Relaxed structures: CoPd4Ni2Cu

In CoPd4Ni2Cu, every Cu atom was replaced by Fe, Ag or Au. Each began in the structure of CoPd4Ni2Cu, and the atoms and the lattice relaxed within its symmetry.

CoPd4Ni2Fe (P4mm), spin-polarized, relaxed in r2SCAN:
{"group": "P4mm", "cell": {"a": 2.676, "c": 14.691}, "sites": [["Co", "1a", 0, 0, 0.0022], ["Fe", "1a", 0, 0, 0.7471], ["Ni", "1a", 0, 0, 0.2517], ["Ni", "1a", 0, 0, 0.4945], ["Pd", "1b", 0.5, 0.5, 0.1274], ["Pd", "1b", 0.5, 0.5, 0.3731], ["Pd", "1b", 0.5, 0.5, 0.6195], ["Pd", "1b", 0.5, 0.5, 0.8758]]}

CoPd4Ni2Ag (P4mm), spin-polarized, relaxed in r2SCAN:
{"group": "P4mm", "cell": {"a": 2.726, "c": 14.789}, "sites": [["Ag", "1a", 0, 0, 0.7467], ["Co", "1a", 0, 0, 0.0097], ["Ni", "1a", 0, 0, 0.2516], ["Ni", "1a", 0, 0, 0.487], ["Pd", "1b", 0.5, 0.5, 0.1314], ["Pd", "1b", 0.5, 0.5, 0.37], ["Pd", "1b", 0.5, 0.5, 0.6031], ["Pd", "1b", 0.5, 0.5, 0.8915]]}

CoPd4Ni2Au (P4mm), spin-polarized, relaxed in r2SCAN:
{"group": "P4mm", "cell": {"a": 2.731, "c": 14.796}, "sites": [["Au", "1a", 0, 0, 0.7466], ["Co", "1a", 0, 0, 0.0105], ["Ni", "1a", 0, 0, 0.2517], ["Ni", "1a", 0, 0, 0.4862], ["Pd", "1b", 0.5, 0.5, 0.1319], ["Pd", "1b", 0.5, 0.5, 0.3698], ["Pd", "1b", 0.5, 0.5, 0.6018], ["Pd", "1b", 0.5, 0.5, 0.8925]]}

CoPd4Ni2Ag (P4mm), held on the lattice of CoPd4Ni2Cu, spin-polarized, relaxed in PBEsol:
{"group": "P4mm", "cell": {"a": 2.671, "c": 14.284}, "sites": [["Ag", "1a", 0, 0, 0.7479], ["Co", "1a", 0, 0, 0.0089], ["Ni", "1a", 0, 0, 0.2506], ["Ni", "1a", 0, 0, 0.4879], ["Pd", "1b", 0.5, 0.5, 0.1294], ["Pd", "1b", 0.5, 0.5, 0.3696], ["Pd", "1b", 0.5, 0.5, 0.6057], ["Pd", "1b", 0.5, 0.5, 0.8911]]}

CoPd4Ni2Ag (P4mm), held on the lattice of CoPd4Ni2Cu, spin-polarized, relaxed in r2SCAN:
{"group": "P4mm", "cell": {"a": 2.695, "c": 14.375}, "sites": [["Ag", "1a", 0, 0, 0.747], ["Co", "1a", 0, 0, 0.0091], ["Ni", "1a", 0, 0, 0.2515], ["Ni", "1a", 0, 0, 0.4876], ["Pd", "1b", 0.5, 0.5, 0.1309], ["Pd", "1b", 0.5, 0.5, 0.3703], ["Pd", "1b", 0.5, 0.5, 0.6043], ["Pd", "1b", 0.5, 0.5, 0.8905]]}
